Relaxed surfaces of N2InGa (P-4m2)

Miller indices refer to the conventional cell with roughly a = 3.3 Å, c = 19.3 Å. A slab's termination, or an adsorbate's site, needn't be the most stable one. Unless it was free, the lattice is the bulk crystal's, which may come from another functional.

A (100) slab (16 Ga, 16 In and 32 N atoms), relaxed in r2SCAN with the first 32 atoms held:
64
Lattice="3.3426 0 0 0 19.1356 0 0 0 26.039" pbc="T T F"
N 0 0 10.513
In 1.671 1.333 10.513
N 0 5.34 10.513
Ga 1.671 6.391 10.513
N 0 9.568 10.513
Ga 1.671 10.627 10.513
N 0 13.795 10.513
In 1.671 15.138 10.513
N 1.671 2.666 12.184
In 0 3.998 12.184
N 1.671 7.452 12.184
Ga 0 8.509 12.184
N 1.671 11.684 12.184
Ga 0 12.744 12.184
N 1.671 16.47 12.184
In 0 17.803 12.184
N 0 0 13.855
In 1.671 1.333 13.855
N 0 5.34 13.855
Ga 1.671 6.391 13.855
N 0 9.568 13.855
Ga 1.671 10.627 13.855
N 0 13.795 13.855
In 1.671 15.138 13.855
N 1.671 2.666 15.526
In 0 3.998 15.526
N 1.671 7.452 15.526
Ga 0 8.509 15.526
N 1.671 11.684 15.526
Ga 0 12.744 15.526
N 1.671 16.47 15.526
In 0 17.803 15.526
N 0 19.115 6.989
N 0 5.418 7.096
In 1.671 1.136 7.243
N 0 13.76 7.201
N 0 9.602 7.264
In 1.671 14.928 7.303
Ga 1.671 6.209 7.403
Ga 1.671 10.415 7.463
In 0 3.998 8.732
In 0 17.829 8.714
N 1.671 2.661 8.751
Ga 0 12.749 8.847
N 1.671 16.489 8.766
N 1.671 7.473 8.877
Ga 0 8.493 8.86
N 1.671 11.72 8.89
Ga 1.671 6.352 17.198
N 0 9.592 17.157
Ga 1.671 10.607 17.173
N 0 13.868 17.154
N 0 0.016 17.282
In 1.671 1.366 17.334
N 0 5.322 17.254
In 1.671 15.19 17.305
Ga 0 12.534 18.545
Ga 0 8.283 18.585
In 0 3.829 18.811
N 1.671 7.479 18.792
N 1.671 11.723 18.766
In 0 17.622 18.784
N 1.671 2.668 19.048
N 1.671 16.458 19.035

A (118) slab (28 Ga, 28 In and 56 N atoms), relaxed in r2SCAN with the first 46 atoms held:
112
Lattice="4.7271 0 0 0 26.9018 0 0 0 25.2097" pbc="T T F"
Ga 3.545 4.912 10.635
In 3.545 8.276 10.635
N 0 3.327 10.73
N 0 10.054 10.731
Ga 3.545 1.744 10.827
In 3.545 11.833 10.827
N 0 0.161 10.924
N 0 13.611 10.924
In 3.545 15.39 11.02
Ga 3.545 25.479 11.02
N 0 17.169 11.116
N 0 23.896 11.117
In 3.545 18.947 11.212
Ga 3.545 22.311 11.213
N 0 20.733 11.315
N 2.364 4.829 12.214
Ga 1.182 3.251 12.316
In 1.182 6.614 12.317
N 2.364 1.666 12.411
N 2.364 8.393 12.412
Ga 1.182 0.083 12.508
In 1.182 10.171 12.508
N 2.364 11.95 12.605
N 2.364 25.401 12.605
In 1.182 13.729 12.701
Ga 1.182 23.817 12.701
N 2.364 15.508 12.797
N 2.364 22.235 12.799
In 1.182 17.286 12.893
Ga 1.182 20.65 12.894
N 2.364 19.071 12.996
N 0 3.168 13.895
Ga 3.545 1.59 13.997
In 3.545 4.953 13.998
N 0 0.005 14.092
N 0 6.731 14.094
In 3.545 8.51 14.19
Ga 3.545 25.324 14.19
N 0 10.289 14.286
N 0 23.74 14.286
In 3.545 12.068 14.382
Ga 3.545 22.156 14.383
N 0 13.846 14.479
N 0 20.573 14.48
In 3.545 15.625 14.574
Ga 3.545 18.988 14.575
N 4.513 9.828 7.233
N 4.717 13.536 7.243
N 4.639 6.572 7.445
In 3.719 11.732 7.376
N 0.031 17.121 7.421
In 3.732 15.335 7.53
N 4.67 3.376 7.623
Ga 3.725 8.182 7.574
N 0.065 20.639 7.594
Ga 3.755 4.973 7.743
In 3.729 18.881 7.718
N 4.701 0.226 7.813
Ga 3.768 1.801 7.94
In 3.717 22.356 7.928
N 0.13 24.058 7.903
Ga 3.803 25.555 8.126
Ga 1.169 6.55 8.929
N 2.279 8.15 8.861
In 1.171 9.979 8.887
N 2.319 4.962 9.046
N 2.321 11.776 9.013
Ga 1.186 3.369 9.114
In 1.164 13.567 9.075
N 2.335 1.789 9.242
N 2.356 15.342 9.19
Ga 1.202 0.199 9.309
In 1.171 17.12 9.268
N 2.367 18.887 9.386
N 2.365 25.525 9.431
In 1.162 20.643 9.467
Ga 1.203 23.942 9.511
N 2.38 22.391 9.611
N 4.714 6.485 10.545
N 4.714 17.416 14.664
N 2.38 1.509 15.599
In 1.162 3.257 15.743
Ga 1.203 26.86 15.699
N 2.367 5.014 15.823
N 2.365 25.278 15.778
In 1.171 6.78 15.941
Ga 1.202 23.701 15.901
N 2.356 8.558 16.02
N 2.335 22.111 15.967
In 1.164 10.333 16.135
Ga 1.186 20.532 16.095
N 2.321 12.125 16.197
N 2.319 18.939 16.164
In 1.171 13.921 16.322
N 2.279 15.751 16.349
Ga 1.169 17.351 16.281
Ga 3.803 25.247 17.084
In 3.717 1.544 17.282
Ga 3.768 22.1 17.269
N 0.13 26.744 17.307
N 4.701 23.675 17.396
In 3.729 5.019 17.491
Ga 3.755 18.927 17.466
N 0.065 3.262 17.616
Ga 3.725 15.718 17.636
N 4.67 20.524 17.587
In 3.732 8.565 17.68
N 0.031 6.78 17.788
In 3.719 12.169 17.833
N 4.639 17.329 17.765
N 4.717 10.364 17.967
N 4.513 14.072 17.977

A (201) slab (28 Ga, 28 In and 56 N atoms), relaxed in r2SCAN with the first 41 atoms held:
112
Lattice="3.3426 0 0 0 38.417 0 0 0 25.8788" pbc="T T F"
In 1.671 0.746 10.848
N 1.671 21.283 10.964
In 0 22.61 11.08
N 0 4.738 11.197
Ga 1.671 5.785 11.288
N 1.671 26.05 11.38
Ga 0 27.104 11.472
N 0 8.95 11.564
Ga 1.671 10.005 11.656
N 1.671 30.267 11.748
Ga 0 31.323 11.841
N 0 13.161 11.932
In 1.671 14.499 12.049
N 1.671 35.034 12.165
In 0 36.362 12.281
N 0 18.481 12.397
In 1.671 19.809 12.513
N 1.671 1.929 12.629
In 0 3.256 12.745
N 0 23.802 12.861
N 1.671 6.696 13.045
Ga 1.671 24.848 12.953
Ga 0 7.75 13.137
N 0 28.013 13.229
Ga 1.671 29.068 13.321
N 1.671 10.913 13.413
Ga 0 11.969 13.506
N 0 32.224 13.597
In 1.671 33.562 13.714
N 1.671 15.68 13.83
In 0 17.008 13.946
N 0 37.544 14.062
In 1.671 0.456 14.178
N 1.671 20.992 14.294
In 0 22.319 14.41
N 0 4.448 14.526
Ga 1.671 5.494 14.618
N 1.671 25.759 14.71
Ga 0 26.813 14.802
N 0 8.659 14.894
Ga 1.671 9.714 14.986
N 1.671 16.265 7.021
N 0 38.175 7.214
In 0 17.381 7.355
N 1.671 21.618 7.456
In 1.671 0.864 7.59
N 0 5.129 7.797
In 0 22.745 7.785
N 1.671 26.37 8.134
Ga 1.671 5.887 8.17
N 0 9.282 8.34
Ga 0 27.152 8.405
In 1.671 14.731 8.531
N 1.671 30.606 8.537
Ga 1.671 10.082 8.617
N 0 13.499 8.708
In 0 36.641 8.72
Ga 0 31.406 8.841
N 1.671 35.377 8.756
N 0 18.818 8.968
In 1.671 20.148 9.03
N 1.671 2.247 9.231
In 0 3.57 9.3
N 0 24.088 9.484
Ga 1.671 25.102 9.614
N 1.671 7.008 9.759
Ga 0 8.029 9.817
N 0 28.327 9.95
Ga 1.671 29.346 10.001
N 1.671 11.252 10.153
Ga 0 12.311 10.156
In 1.671 33.96 10.258
N 0 32.593 10.354
N 1.671 15.983 10.477
In 0 17.293 10.563
N 0 37.831 10.691
N 1.671 29.993 15.067
Ga 0 31.035 15.097
N 0 12.916 15.276
In 1.671 14.222 15.375
N 1.671 34.779 15.561
In 0 36.143 15.72
N 0 18.208 15.829
In 1.671 19.578 15.972
N 1.671 1.615 16.064
In 0 2.956 16.175
N 0 23.489 16.256
Ga 1.671 24.521 16.278
N 1.671 6.43 16.351
Ga 0 7.442 16.442
N 0 27.762 16.518
Ga 1.671 28.76 16.603
N 1.671 10.679 16.699
Ga 0 11.678 16.81
N 0 31.991 16.925
In 1.671 33.287 17.002
In 0 16.677 17.248
N 1.671 15.412 17.384
In 1.671 38.397 17.436
N 0 37.199 17.592
Ga 1.671 5.035 17.7
In 0 21.872 17.68
N 1.671 20.682 17.821
Ga 0 26.329 17.828
N 0 4.219 17.942
Ga 1.671 9.24 18.003
N 1.671 25.515 17.965
N 0 8.424 18.131
Ga 0 30.512 18.165
N 1.671 29.709 18.316
N 0 12.497 18.582
In 1.671 13.642 18.619

A (101) slab (16 Ga, 16 In and 32 N atoms), relaxed in r2SCAN with the first 27 atoms held:
64
Lattice="3.3426 0 0 0 19.4254 0 0 0 28.0575" pbc="T T F"
N 0 4.686 11.382
Ga 1.671 5.721 11.562
N 1.671 15.937 11.65
In 0 17.249 11.88
N 0 8.85 12.109
Ga 1.671 9.893 12.291
N 1.671 1.763 12.568
In 0 3.076 12.797
N 0 13.014 12.837
In 1.671 14.337 13.068
N 1.671 6.478 13.391
Ga 0 7.519 13.573
N 0 18.275 13.755
In 1.671 0.163 13.985
N 1.671 10.647 14.12
Ga 0 11.692 14.302
N 0 4.11 14.674
Ga 1.671 5.146 14.855
N 1.671 15.361 14.943
In 0 16.674 15.172
N 0 8.275 15.402
Ga 1.671 9.318 15.584
N 1.671 1.188 15.861
In 0 2.5 16.09
N 0 12.439 16.129
In 1.671 13.762 16.36
N 1.671 5.903 16.684
N 0 0.073 6.975
In 1.671 1.15 7.418
N 0 5.379 8.025
N 1.671 16.628 8.429
In 0 17.868 8.376
Ga 1.671 6.098 8.46
N 0 9.453 8.925
N 1.671 2.387 9.18
Ga 1.671 10.223 9.27
In 0 3.69 9.382
In 1.671 14.924 9.62
N 0 13.668 9.71
N 1.671 7.071 10.145
Ga 0 8.079 10.293
N 0 18.866 10.426
In 1.671 0.745 10.646
N 1.671 11.26 10.894
Ga 0 12.316 11.002
Ga 0 6.933 16.799
N 0 17.719 17.151
N 1.671 10.104 17.379
In 1.671 19.075 17.418
Ga 0 11.139 17.556
N 0 3.509 18.028
Ga 1.671 4.543 18.141
N 1.671 14.777 18.373
In 0 16.037 18.371
N 0 7.738 18.603
Ga 1.671 8.725 18.787
In 0 1.788 19.313
N 1.671 0.587 19.35
N 0 11.929 19.391
Ga 0 6.227 19.811
N 1.671 5.395 19.896
In 1.671 13.194 19.876
Ga 0 10.337 20.489
N 1.671 9.511 20.578
